Relaxed surfaces of Co4Ge3SnMg3Zn (P4/nmm)

Miller indices refer to the conventional cell with roughly a = 3.9 Å, c = 24.2 Å. A slab's termination, or an adsorbate's site, needn't be the most stable one. Unless it was free, the lattice is the bulk crystal's, which may come from another functional.

A (001) slab (16 Co, 12 Ge, 12 Mg, 4 Sn and 4 Zn atoms), relaxed in r2SCAN:
48
Lattice="5.5329 0 0 0 5.5776 0 0 0 35.769" pbc="T T F"
Sn 4.15 0 7.1
Sn 1.383 2.789 7.1
Zn 1.383 0 7.367
Zn 4.15 2.789 7.367
Co 0 1.394 8.88
Co 2.766 1.394 8.88
Co 0 4.183 8.88
Co 2.766 4.183 8.88
Ge 1.383 0 10.226
Ge 4.15 2.789 10.226
Mg 4.15 0 10.734
Mg 1.383 2.789 10.734
Mg 1.383 0 12.993
Mg 4.15 2.789 12.993
Ge 4.15 0 13.549
Ge 1.383 2.789 13.549
Co 0 1.394 14.881
Co 2.766 1.394 14.881
Co 0 4.183 14.881
Co 2.766 4.183 14.881
Ge 1.383 0 16.212
Ge 4.15 2.789 16.212
Mg 4.15 0 16.775
Mg 1.383 2.789 16.775
Mg 1.383 0 18.994
Mg 4.15 2.789 18.994
Ge 4.15 0 19.557
Ge 1.383 2.789 19.557
Co 0 1.394 20.888
Co 2.766 1.394 20.888
Co 0 4.183 20.888
Co 2.766 4.183 20.888
Ge 1.383 0 22.22
Ge 4.15 2.789 22.22
Mg 4.15 0 22.776
Mg 1.383 2.789 22.776
Mg 1.383 0 25.035
Mg 4.15 2.789 25.035
Ge 4.15 0 25.543
Ge 1.383 2.789 25.543
Co 0 1.394 26.889
Co 2.766 1.394 26.889
Co 0 4.183 26.889
Co 2.766 4.183 26.889
Zn 4.15 0 28.402
Zn 1.383 2.789 28.402
Sn 1.383 0 28.669
Sn 4.15 2.789 28.669

A (001) slab with C added as an adsorbate (1 C, 32 Co, 24 Ge, 24 Mg, 8 Sn and 8 Zn atoms, net moment 0.6 μB), relaxed in r2SCAN with the first 48 atoms held:
97
Lattice="5.5329 5.5776 0 -5.5329 5.5776 0 0 0 35.769" pbc="T T F"
Sn 1.383 2.789 5.85
Sn -1.383 5.578 5.85
Sn 4.15 5.578 5.85
Sn 1.383 8.366 5.85
Zn -1.383 2.789 6.117
Zn -4.15 5.578 6.117
Zn 1.383 5.578 6.117
Zn -1.383 8.366 6.117
Co 0 1.394 7.63
Co -2.766 4.183 7.63
Co 0 4.183 7.63
Co 2.766 4.183 7.63
Co -2.766 6.972 7.63
Co 0 6.972 7.63
Co 2.766 6.972 7.63
Co 0 9.761 7.63
Ge -1.383 2.789 8.976
Ge -4.15 5.578 8.976
Ge 1.383 5.578 8.976
Ge -1.383 8.366 8.976
Mg 1.383 2.789 9.484
Mg -1.383 5.578 9.484
Mg 4.15 5.578 9.484
Mg 1.383 8.366 9.484
Mg -1.383 2.789 11.743
Mg -4.15 5.578 11.743
Mg 1.383 5.578 11.743
Mg -1.383 8.366 11.743
Ge 1.383 2.789 12.299
Ge -1.383 5.578 12.299
Ge 4.15 5.578 12.299
Ge 1.383 8.366 12.299
Co 0 1.394 13.631
Co -2.766 4.183 13.631
Co 0 4.183 13.631
Co 2.766 4.183 13.631
Co -2.766 6.972 13.631
Co 0 6.972 13.631
Co 2.766 6.972 13.631
Co 0 9.761 13.631
Ge -1.383 2.789 14.962
Ge -4.15 5.578 14.962
Ge 1.383 5.578 14.962
Ge -1.383 8.366 14.962
Mg 1.383 2.789 15.525
Mg -1.383 5.578 15.525
Mg 4.15 5.578 15.525
Mg 1.383 8.366 15.525
Mg -1.386 2.791 17.744
Mg -4.147 5.575 17.744
Mg 1.381 5.58 17.745
Mg -1.381 8.364 17.745
Ge 1.382 2.787 18.308
Ge -1.385 5.576 18.309
Ge 4.151 5.579 18.308
Ge 1.385 8.368 18.309
Co 0 1.394 19.642
Co -2.766 4.183 19.646
Co -0.002 4.177 19.635
Co 2.766 4.183 19.631
Co -2.771 6.972 19.636
Co 0 6.972 19.638
Co 2.771 6.972 19.636
Co 0.002 9.767 19.635
Ge -1.381 2.786 20.975
Ge -4.152 5.58 20.975
Ge 1.384 5.575 20.958
Ge -1.384 8.369 20.958
Mg 1.39 2.795 21.545
Mg -1.383 5.58 21.521
Mg 4.143 5.572 21.545
Mg 1.383 8.364 21.521
Mg -1.365 2.768 23.79
Mg -4.168 5.599 23.79
Mg 1.406 5.555 23.783
Mg -1.406 8.389 23.783
Ge 1.384 2.792 24.318
Ge -1.372 5.593 24.268
Ge 4.149 5.574 24.318
Ge 1.372 8.351 24.268
Co -2.766 4.183 25.528
Co -0.007 4.191 25.646
Co -2.764 6.968 25.649
Co 0 6.972 25.588
Co 2.764 6.975 25.649
Co 0.007 9.753 25.646
Co 0 1.394 25.69
Co 2.766 4.183 25.712
Zn -1.352 5.616 27.152
Zn 1.352 8.328 27.152
Zn 1.373 2.787 27.273
Zn 4.16 5.579 27.273
Sn -1.487 2.897 27.42
Sn -4.046 5.469 27.42
Sn 1.381 5.578 27.407
Sn -1.381 8.366 27.407
C 0 1.394 27.901

A (001) slab with CH3 added as an adsorbate (1 C, 32 Co, 24 Ge, 3 H, 24 Mg, 8 Sn and 8 Zn atoms), relaxed in r2SCAN with the first 48 atoms held:
100
Lattice="5.5329 5.5776 0 -5.5329 5.5776 0 0 0 35.769" pbc="T T F"
Sn 1.383 2.789 5.85
Sn -1.383 5.578 5.85
Sn 4.15 5.578 5.85
Sn 1.383 8.366 5.85
Zn -1.383 2.789 6.117
Zn -4.15 5.578 6.117
Zn 1.383 5.578 6.117
Zn -1.383 8.366 6.117
Co 0 1.394 7.63
Co -2.766 4.183 7.63
Co 0 4.183 7.63
Co 2.766 4.183 7.63
Co -2.766 6.972 7.63
Co 0 6.972 7.63
Co 2.766 6.972 7.63
Co 0 9.761 7.63
Ge -1.383 2.789 8.976
Ge -4.15 5.578 8.976
Ge 1.383 5.578 8.976
Ge -1.383 8.366 8.976
Mg 1.383 2.789 9.484
Mg -1.383 5.578 9.484
Mg 4.15 5.578 9.484
Mg 1.383 8.366 9.484
Mg -1.383 2.789 11.743
Mg -4.15 5.578 11.743
Mg 1.383 5.578 11.743
Mg -1.383 8.366 11.743
Ge 1.383 2.789 12.299
Ge -1.383 5.578 12.299
Ge 4.15 5.578 12.299
Ge 1.383 8.366 12.299
Co 0 1.394 13.631
Co -2.766 4.183 13.631
Co 0 4.183 13.631
Co 2.766 4.183 13.631
Co -2.766 6.972 13.631
Co 0 6.972 13.631
Co 2.766 6.972 13.631
Co 0 9.761 13.631
Ge -1.383 2.789 14.962
Ge -4.15 5.578 14.962
Ge 1.383 5.578 14.962
Ge -1.383 8.366 14.962
Mg 1.383 2.789 15.525
Mg -1.383 5.578 15.525
Mg 4.15 5.578 15.525
Mg 1.383 8.366 15.525
Mg -1.378 2.789 17.747
Mg -4.145 5.578 17.746
Mg 1.388 5.578 17.747
Mg -1.378 8.366 17.747
Ge 1.388 2.79 18.308
Ge -1.378 5.578 18.308
Ge 4.153 5.578 18.308
Ge 1.388 8.365 18.308
Co 0.004 1.395 19.635
Co -2.761 4.182 19.636
Co 0.004 4.183 19.641
Co 2.772 4.182 19.641
Co -2.761 6.973 19.636
Co 0.004 6.973 19.641
Co 2.772 6.973 19.641
Co 0.004 9.76 19.635
Ge -1.378 2.789 20.971
Ge -4.144 5.578 20.962
Ge 1.389 5.578 20.965
Ge -1.378 8.366 20.971
Mg 1.388 2.783 21.533
Mg -1.383 5.578 21.533
Mg 4.16 5.578 21.533
Mg 1.388 8.372 21.533
Mg -1.371 2.789 23.806
Mg -4.138 5.578 23.786
Mg 1.396 5.578 23.766
Mg -1.371 8.366 23.806
Ge 1.395 2.77 24.292
Ge -1.387 5.578 24.29
Ge 4.179 5.578 24.291
Ge 1.395 8.386 24.292
Co 0.018 4.188 25.608
Co 2.773 4.187 25.607
Co 0.018 6.967 25.608
Co 2.773 6.968 25.607
Co 0.026 1.38 25.702
Co -2.766 4.198 25.699
Co -2.766 6.957 25.699
Co 0.026 9.775 25.702
Zn 1.396 2.825 27.128
Zn -1.333 5.578 27.126
Zn 4.122 5.578 27.122
Zn 1.396 8.33 27.128
Sn -1.37 2.789 27.422
Sn -4.136 5.578 27.429
Sn 1.396 5.578 27.398
Sn -1.37 8.366 27.422
C -4.118 5.578 29.612
H -3.598 4.688 29.964
H -5.14 5.578 29.987
H -3.598 6.467 29.964
